Relaxed crystal structures

Cs4SrSb2 (R-3m), relaxed in PBE:
{"group": "R-3m", "cell": {"a": 6.811, "c": 34.296}, "sites": [["Sr", "3a", 0, 0, 0], ["Sb", "6c", 0, 0, 0.0922], ["Cs", "6c", 0, 0, 0.2068], ["Cs", "6c", 0, 0, 0.4125]]}

Cs4SrSb2 (I-42d), relaxed in PBE:
{"group": "I-42d", "cell": {"a": 10.255, "c": 16.209}, "sites": [["Sr", "4a", 0, 0, 0], ["Sb", "8d", 0.1079, 0.25, 0.125], ["Cs", "16e", 0.4011, 0.1898, 0.9771]]}

Cs5Sr2Sb3 (I4/mmm), relaxed in PBE:
{"group": "I4/mmm", "cell": {"a": 5.981, "c": 27.971}, "sites": [["Sr", "4d", 0, 0.5, 0.25], ["Sb", "2a", 0, 0, 0], ["Sb", "4e", 0, 0, 0.3085], ["Cs", "2b", 0, 0, 0.5], ["Cs", "8g", 0, 0.5, 0.0986]]}

Cs5LiSb2 (R-3m), no spin, relaxed in PBE:
{"group": "R-3m", "cell": {"a": 6.577, "c": 31.03}, "sites": [["Li", "3a", 0, 0, 0], ["Cs", "3b", 0, 0, 0.5], ["Sb", "6c", 0, 0, 0.0862], ["Cs", "6c", 0, 0, 0.2168], ["Cs", "6c", 0, 0, 0.3664]]}

Cs5LiSb2 (P63/mmc), relaxed in PBE:
{"group": "P6_3/mmc", "cell": {"a": 6.668, "c": 21.826}, "sites": [["Li", "2c", "1/3", "2/3", 0.25], ["Sb", "4f", "1/3", "2/3", 0.1277], ["Cs", "2d", "1/3", "2/3", 0.75], ["Cs", "4e", 0, 0, 0.1393], ["Cs", "4f", "1/3", "2/3", 0.5511]]}
